Relaxed structures: K2SrSnTe4

A uniaxial stress strained K2SrSnTe4 along [100]. Positive strain is tensile. Indices refer to the conventional cell of the ordered crystal (I-42m). The atoms and the rest of the lattice relaxed, so that the only stress is the imposed one.

K2SrSnTe4 (I-42m), relaxed in r2SCAN (our DFT code):
{"group": "I-42m", "cell": {"a": 8.583, "c": 8.073}, "sites": [["K", "4c", 0, 0.5, 0], ["Sn", "2b", 0, 0, 0.5], ["Sr", "2a", 0, 0, 0], ["Te", "8i", 0.1854, 0.1854, 0.7034]]}

K2SrSnTe4 (I-42m), relaxed in LDA (VASP):
{"group": "I-42m", "cell": {"a": 8.217, "c": 7.872}, "sites": [["K", "4c", 0, 0.5, 0], ["Sn", "2b", 0, 0, 0.5], ["Sr", "2a", 0, 0, 0], ["Te", "8i", 0.1939, 0.1939, 0.7065]]}

K2SrSnTe4 (I-42m), -1.5% uniaxial strain along [100], relaxed in r2SCAN (our DFT code):
{"group": "I222", "cell": {"a": 8.097, "b": 8.454, "c": 8.597}, "sites": [["K", "2c", 0, 0, 0.5], ["K", "2d", 0, 0.5, 0], ["Sn", "2b", 0, 0.5, 0.5], ["Sr", "2a", 0, 0, 0], ["Te", "8k", 0.2033, 0.313, 0.3143]]}

K2SrSnTe4 (I-42m), -1.5% uniaxial strain along [100], relaxed in PBEsol (our DFT code):
{"group": "I222", "cell": {"a": 7.977, "b": 8.263, "c": 8.405}, "sites": [["K", "2c", 0, 0, 0.5], ["K", "2d", 0, 0.5, 0], ["Sn", "2b", 0, 0.5, 0.5], ["Sr", "2a", 0, 0, 0], ["Te", "8k", 0.2056, 0.3082, 0.3094]]}

K2SrSnTe4 (I-42m), -1.5% uniaxial strain along [100], relaxed in LDA (VASP):
{"group": "I222", "cell": {"a": 7.899, "b": 8.094, "c": 8.236}, "sites": [["K", "2c", 0, 0, 0.5], ["K", "2d", 0, 0.5, 0], ["Sn", "2b", 0, 0.5, 0.5], ["Sr", "2a", 0, 0, 0], ["Te", "8k", 0.2064, 0.3046, 0.3057]]}

K2SrSnTe4 (I-42m), -0.75% uniaxial strain along [100], relaxed in r2SCAN (our DFT code):
{"group": "I222", "cell": {"a": 8.085, "b": 8.518, "c": 8.589}, "sites": [["K", "2c", 0, 0, 0.5], ["K", "2d", 0, 0.5, 0], ["Sn", "2b", 0, 0.5, 0.5], ["Sr", "2a", 0, 0, 0], ["Te", "8k", 0.2033, 0.3138, 0.3144]]}

K2SrSnTe4 (I-42m), -0.75% uniaxial strain along [100], relaxed in PBEsol (our DFT code):
{"group": "I222", "cell": {"a": 7.964, "b": 8.326, "c": 8.397}, "sites": [["K", "2c", 0, 0, 0.5], ["K", "2d", 0, 0.5, 0], ["Sn", "2b", 0, 0.5, 0.5], ["Sr", "2a", 0, 0, 0], ["Te", "8k", 0.2056, 0.309, 0.3096]]}

K2SrSnTe4 (I-42m), -0.75% uniaxial strain along [100], relaxed in LDA (VASP):
{"group": "I222", "cell": {"a": 7.885, "b": 8.155, "c": 8.227}, "sites": [["K", "2c", 0, 0, 0.5], ["K", "2d", 0, 0.5, 0], ["Sn", "2b", 0, 0.5, 0.5], ["Sr", "2a", 0, 0, 0], ["Te", "8k", 0.2065, 0.3053, 0.3059]]}

K2SrSnTe4 (I-42m), +0.75% uniaxial strain along [100], relaxed in r2SCAN (our DFT code):
{"group": "I222", "cell": {"a": 8.062, "b": 8.575, "c": 8.647}, "sites": [["K", "2c", 0, 0, 0.5], ["K", "2d", 0, 0.5, 0], ["Sn", "2b", 0, 0.5, 0.5], ["Sr", "2a", 0, 0, 0], ["Te", "8k", 0.2034, 0.3147, 0.6846]]}

K2SrSnTe4 (I-42m), +0.75% uniaxial strain along [100], relaxed in PBEsol (our DFT code):
{"group": "I222", "cell": {"a": 7.94, "b": 8.382, "c": 8.452}, "sites": [["K", "2c", 0, 0, 0.5], ["K", "2d", 0, 0.5, 0], ["Sn", "2b", 0, 0.5, 0.5], ["Sr", "2a", 0, 0, 0], ["Te", "8k", 0.2057, 0.3099, 0.6895]]}

K2SrSnTe4 (I-42m), +0.75% uniaxial strain along [100], relaxed in LDA (VASP):
{"group": "I222", "cell": {"a": 7.859, "b": 8.208, "c": 8.278}, "sites": [["K", "2c", 0, 0, 0.5], ["K", "2d", 0, 0.5, 0], ["Sn", "2b", 0, 0.5, 0.5], ["Sr", "2a", 0, 0, 0], ["Te", "8k", 0.2066, 0.3062, 0.6932]]}

K2SrSnTe4 (I-42m), +1.5% uniaxial strain along [100], relaxed in r2SCAN (our DFT code):
{"group": "I222", "cell": {"a": 8.051, "b": 8.568, "c": 8.711}, "sites": [["K", "2c", 0, 0, 0.5], ["K", "2d", 0, 0.5, 0], ["Sn", "2b", 0, 0.5, 0.5], ["Sr", "2a", 0, 0, 0], ["Te", "8k", 0.2035, 0.3148, 0.6838]]}

K2SrSnTe4 (I-42m), +1.5% uniaxial strain along [100], relaxed in PBEsol (our DFT code):
{"group": "I222", "cell": {"a": 7.929, "b": 8.375, "c": 8.515}, "sites": [["K", "2c", 0, 0, 0.5], ["K", "2d", 0, 0.5, 0], ["Sn", "2b", 0, 0.5, 0.5], ["Sr", "2a", 0, 0, 0], ["Te", "8k", 0.2058, 0.3101, 0.6887]]}

K2SrSnTe4 (I-42m), +1.5% uniaxial strain along [100], relaxed in LDA (VASP):
{"group": "I222", "cell": {"a": 7.846, "b": 8.2, "c": 8.34}, "sites": [["K", "2c", 0, 0, 0.5], ["K", "2d", 0, 0.5, 0], ["Sn", "2b", 0, 0.5, 0.5], ["Sr", "2a", 0, 0, 0], ["Te", "8k", 0.2067, 0.3064, 0.6924]]}

K2SrSnTe4 (I-42m), +1.5% uniaxial strain along [100], other dimensions held, relaxed in r2SCAN (our DFT code):
{"group": "I222", "cell": {"a": 8.072, "b": 8.583, "c": 8.711}, "sites": [["K", "2c", 0, 0, 0.5], ["K", "2d", 0, 0.5, 0], ["Sn", "2b", 0, 0.5, 0.5], ["Sr", "2a", 0, 0, 0], ["Te", "8k", 0.2034, 0.3151, 0.6835]]}

K2SrSnTe4 (I-42m), +1.5% uniaxial strain along [100], other dimensions held, relaxed in PBEsol (our DFT code):
{"group": "I222", "cell": {"a": 7.952, "b": 8.389, "c": 8.515}, "sites": [["K", "2c", 0, 0, 0.5], ["K", "2d", 0, 0.5, 0], ["Sn", "2b", 0, 0.5, 0.5], ["Sr", "2a", 0, 0, 0], ["Te", "8k", 0.2056, 0.3105, 0.6884]]}

K2SrSnTe4 (I-42m), +1.5% uniaxial strain along [100], other dimensions held, relaxed in LDA (VASP):
{"group": "I222", "cell": {"a": 7.872, "b": 8.217, "c": 8.34}, "sites": [["K", "2c", 0, 0, 0.5], ["K", "2d", 0, 0.5, 0], ["Sn", "2b", 0, 0.5, 0.5], ["Sr", "2a", 0, 0, 0], ["Te", "8k", 0.2064, 0.3068, 0.6921]]}
